Relaxed surfaces of BiSbTe3 (R3m)

Miller indices refer to the conventional cell with roughly a = 4.3 Å, c = 31.0 Å. A slab's termination, or an adsorbate's site, needn't be the most stable one. Unless it was free, the lattice is the bulk crystal's, which may come from another functional.

A (0001) slab (2 Bi, 2 Sb and 6 Te atoms), relaxed in r2SCAN+rVV10 with the first 4 atoms held:
10
Lattice="4.3378 0 0 -2.1689 3.7567 0 0 0 32.3095" pbc="T T F"
Bi 0 0 12.914
Te 2.169 1.252 14.663
Te 0 2.504 17.647
Sb 0 0 19.309
Te 0 0 7.237
Sb 2.169 1.252 8.893
Te 0 2.504 10.853
Te 2.169 1.252 21.26
Bi 0 2.504 23.332
Te 0 0 25.07

A (11-20) slab (6 Bi, 6 Sb and 18 Te atoms), relaxed in r2SCAN+rVV10:
30
Lattice="7.5134 0 0 2.5045 10.4169 0 0 0 25.3046" pbc="T T F"
Te 4.842 1.584 7.042
Te 4.987 8.345 7.125
Te 2.668 4.782 7.292
Bi 9.775 10.388 7.338
Sb 7.872 6.369 7.428
Sb 4.011 6.537 9.103
Bi 6.093 10.377 9.117
Te 1.1 1.695 9.289
Te 6.403 4.808 9.292
Te 8.769 8.394 9.302
Te 4.933 1.79 11.465
Te 2.455 4.737 11.615
Te 4.96 8.423 11.6
Bi 7.478 0.115 11.748
Sb 7.535 6.353 11.772
Sb 3.778 6.353 13.533
Bi 3.721 0.115 13.556
Te 6.212 4.737 13.689
Te 8.717 8.423 13.705
Te 1.177 1.79 13.84
Te 4.857 1.695 16.015
Te 2.646 4.808 16.013
Te 5.013 8.394 16.003
Sb 7.767 6.537 16.202
Bi 9.85 10.377 16.187
Sb 4.115 6.369 17.877
Te 6.425 4.782 18.012
Bi 6.018 10.388 17.966
Te 8.744 8.345 18.18
Te 1.086 1.584 18.262

A (0 1 -1 11) slab (6 Bi, 6 Sb and 18 Te atoms), relaxed in r2SCAN+rVV10 with the first 12 atoms held:
30
Lattice="4.3378 0 0 2.1689 17.2699 0 0 0 28.6968" pbc="T T F"
Te 4.338 9.436 11.762
Sb 2.169 11.438 12.332
Te 4.338 3.641 12.403
Te 4.338 13.618 13.139
Te 2.169 6.44 14.028
Bi 2.169 15.861 14.03
Sb 4.338 8.441 14.598
Te 2.169 0.645 14.669
Te 2.169 10.622 15.405
Te 4.338 3.444 16.294
Bi 4.338 12.865 16.296
Te 2.169 14.918 16.935
Te 4.338 15.362 7.322
Sb 4.338 0.19 8.065
Te 2.169 2.314 8.6
Te 2.169 12.279 9.462
Bi 4.338 4.804 9.666
Sb 4.338 14.27 9.944
Te 2.169 6.74 10.083
Te 2.169 16.569 10.769
Bi 2.169 1.616 11.669
Sb 2.169 5.402 17.026
Te 4.338 7.676 17.75
Te 2.169 0.366 18.423
Bi 2.169 10.003 18.67
Sb 4.338 2.209 18.898
Te 4.338 12.046 19.238
Te 2.169 4.583 19.919
Bi 4.338 6.779 20.55
Te 2.169 8.867 21.399

A (01-18) slab (6 Bi, 6 Sb and 18 Te atoms), relaxed in r2SCAN+rVV10 with the first 10 atoms held:
30
Lattice="4.3378 0 0 0 14.4523 0 0 0 29.5404" pbc="T T F"
Te 0 13.229 12.645
Sb 2.169 0.843 12.895
Te 0 3.123 13.35
Bi 2.169 5.478 13.878
Te 0 7.606 14.187
Te 2.169 10.625 15.353
Sb 0 12.691 15.603
Te 2.169 0.519 16.058
Bi 0 2.874 16.586
Te 2.169 5.002 16.895
Te 0 3.956 7.343
Sb 2.169 6.121 7.745
Te 0 8.336 7.944
Bi 2.169 10.935 8.599
Te 0 12.923 8.697
Te 2.169 1.25 9.914
Sb 0 3.284 10.116
Te 2.169 5.696 10.553
Bi 0 8.122 11.052
Te 2.169 10.232 11.477
Te 0 8.013 18.06
Sb 2.169 10.049 18.502
Te 0 12.406 18.839
Bi 2.169 0.391 19.358
Te 0 2.495 19.623
Te 2.169 5.314 20.664
Sb 0 7.213 20.825
Te 2.169 9.704 21.466
Bi 0 11.993 21.745
Te 2.169 14.177 22.246
